Relaxed structures: Si0.25Ge0.75/Si0.78125Ge0.21875 on Si0.5625Ge0.4375(110)

Each layer is strained to the substrate's lattice, and an alloy is one quasirandom cell.

Bulk Si0.25Ge0.75, strained in its (110) plane (24 Ge and 8 Si atoms), relaxed in r2SCAN+rVV10:
32
Lattice="7.8164 0 0 0 11.054 0 0 0 7.9469" pbc="T T T"
Ge 3.913 0.014 0.986
Ge 7.811 0.008 0.989
Ge 1.958 4.196 0.994
Ge 5.857 4.168 0.969
Si 7.805 5.538 0.986
Si 3.919 5.559 1.01
Ge 5.855 9.632 0.971
Ge 1.961 9.66 0.993
Ge 3.913 1.375 2.985
Ge 7.813 1.381 2.989
Ge 1.959 2.804 3.007
Ge 5.86 2.79 2.976
Si 3.914 6.855 2.986
Ge 7.81 6.875 2.96
Ge 1.984 8.255 2.976
Ge 5.832 8.273 3.007
Si 3.892 5.533 4.948
Ge 5.831 4.145 4.99
Si 1.984 4.173 4.967
Ge 0.018 5.512 4.974
Si 5.858 9.626 4.99
Ge 1.957 9.653 4.967
Ge 3.943 11.037 4.976
Ge 7.781 11.032 4.972
Ge 3.935 1.405 6.949
Ge 7.792 1.411 6.945
Ge 1.963 2.812 6.927
Ge 3.934 6.879 6.946
Si 5.856 8.292 6.929
Si 5.855 2.794 6.957
Ge 7.788 6.902 6.972
Ge 1.958 8.277 6.957

Bulk Si0.78125Ge0.21875, strained in its (110) plane (7 Ge and 25 Si atoms), relaxed in r2SCAN+rVV10:
32
Lattice="7.8164 0 0 0 11.054 0 0 0 7.7084" pbc="T T T"
Si 5.87 4.171 0.944
Si 0.009 0.005 0.964
Si 3.898 0.002 0.96
Si 1.947 4.139 0.967
Si 0.007 5.512 0.961
Si 3.902 5.494 0.983
Si 1.945 9.68 0.963
Si 5.869 9.728 0.968
Si 0.024 1.372 2.883
Si 3.883 1.396 2.864
Si 1.943 2.752 2.884
Ge 5.872 2.758 2.88
Si 0.021 6.883 2.882
Si 3.888 6.908 2.862
Si 1.947 8.263 2.858
Ge 5.87 8.286 2.882
Ge 3.923 0.02 4.822
Si 7.803 0.025 4.817
Si 1.927 4.114 4.816
Si 5.89 4.145 4.838
Si 0.012 5.516 4.821
Ge 3.899 5.497 4.796
Ge 1.924 9.654 4.817
Si 5.89 9.702 4.812
Si 0 1.392 6.753
Si 3.907 1.417 6.772
Si 1.947 2.758 6.752
Si 5.868 2.766 6.756
Si 0.026 6.889 6.754
Ge 3.883 6.917 6.773
Si 1.922 8.285 6.776
Ge 5.897 8.31 6.752

A superlattice of the two layers (62 Ge and 66 Si atoms), relaxed in r2SCAN:
128
Lattice="7.8164 0 0 0 11.054 0 0 0 31.3107" pbc="T T T"
Ge 3.902 0.036 0.945
Ge 0.005 0.036 0.973
Ge 1.954 4.16 0.976
Ge 5.864 4.17 0.962
Si 0.001 5.542 0.961
Si 3.908 5.543 1.038
Ge 1.953 9.647 0.961
Ge 5.862 9.67 1.015
Ge 7.813 6.878 2.945
Ge 0.002 1.387 2.991
Ge 3.908 1.37 2.975
Ge 1.96 2.808 3.018
Ge 5.858 2.791 2.973
Si 3.91 6.851 3.002
Ge 1.987 8.265 2.969
Ge 5.829 8.278 3.023
Ge 5.83 4.146 4.991
Si 1.985 4.181 4.974
Ge 0.018 5.518 4.968
Si 3.892 5.54 4.965
Si 5.858 9.623 5.006
Ge 1.958 9.656 4.967
Ge 3.945 11.039 4.976
Ge 7.779 11.032 4.974
Ge 7.791 1.413 6.95
Ge 1.962 2.815 6.933
Si 5.857 8.296 6.945
Ge 3.935 1.408 6.953
Si 5.856 2.798 6.962
Ge 3.935 6.884 6.959
Ge 7.788 6.905 6.975
Ge 1.958 8.282 6.962
Ge 3.913 0.021 8.944
Ge 7.812 0.015 8.948
Ge 1.959 4.197 8.949
Ge 5.858 4.171 8.924
Si 7.805 5.541 8.938
Ge 5.855 9.637 8.93
Si 3.919 5.561 8.963
Ge 1.961 9.664 8.95
Ge 3.914 1.383 10.949
Ge 5.86 2.799 10.938
Si 3.914 6.855 10.935
Ge 7.81 6.874 10.918
Ge 1.985 8.258 10.937
Ge 7.813 1.387 10.952
Ge 1.958 2.812 10.971
Ge 5.831 8.275 10.963
Si 1.985 4.175 12.938
Ge 0.018 5.521 12.943
Si 3.892 5.542 12.897
Si 5.858 9.627 12.943
Ge 1.958 9.659 12.93
Ge 3.945 11.045 12.943
Ge 7.779 11.038 12.936
Ge 5.83 4.143 12.963
Ge 3.932 1.379 14.949
Ge 7.793 1.394 14.933
Ge 1.963 2.81 14.904
Si 5.854 2.791 14.941
Ge 3.932 6.891 14.888
Ge 7.791 6.92 14.944
Ge 1.961 8.312 14.944
Si 5.854 8.323 14.899
Si 5.863 4.17 16.844
Si 5.862 9.693 16.821
Si 1.952 4.172 16.875
Si 3.911 5.508 16.852
Si 7.812 5.506 16.879
Si 1.954 9.694 16.888
Si 0 11.033 16.872
Si 3.907 11.033 16.891
Si 3.89 6.91 18.74
Si 0.02 1.366 18.772
Si 3.887 1.398 18.763
Si 1.943 2.749 18.765
Ge 5.873 2.754 18.773
Si 0.02 6.877 18.788
Si 1.944 8.255 18.756
Ge 5.873 8.278 18.761
Ge 3.921 0.019 20.714
Si 7.804 0.026 20.708
Si 1.925 4.104 20.701
Si 5.891 4.142 20.728
Si 0.013 5.509 20.718
Ge 3.897 5.488 20.673
Ge 1.922 9.651 20.709
Si 5.891 9.704 20.689
Si -0.001 1.391 22.642
Si 1.948 2.754 22.64
Si 5.868 2.764 22.644
Si 0.026 6.883 22.644
Ge 5.898 8.306 22.63
Si 3.908 1.415 22.662
Ge 3.882 6.911 22.656
Si 1.921 8.281 22.665
Si 5.869 4.168 24.538
Si 0.009 0 24.555
Si 1.947 4.136 24.56
Si 0.007 5.508 24.558
Si 3.902 5.491 24.582
Si 1.946 9.678 24.555
Si 5.869 9.724 24.558
Si 3.898 11.051 24.55
Si 1.947 8.262 26.448
Si 0.024 1.365 26.47
Si 3.883 1.388 26.45
Si 1.944 2.744 26.47
Ge 5.872 2.75 26.468
Si 0.022 6.883 26.475
Si 3.887 6.906 26.465
Ge 5.87 8.284 26.478
Ge 3.921 0.014 28.408
Si 7.804 0.022 28.405
Si 1.925 4.11 28.394
Si 5.892 4.147 28.417
Si 0.013 5.507 28.402
Ge 3.896 5.487 28.399
Ge 1.922 9.649 28.406
Si 5.892 9.702 28.411
Si 3.91 1.445 30.325
Si 7.814 1.411 30.317
Si 1.947 2.76 30.324
Si 5.869 2.769 30.321
Si 0.025 6.87 30.333
Si 1.919 8.254 30.342
Ge 5.9 8.278 30.331
Ge 3.884 6.906 30.385
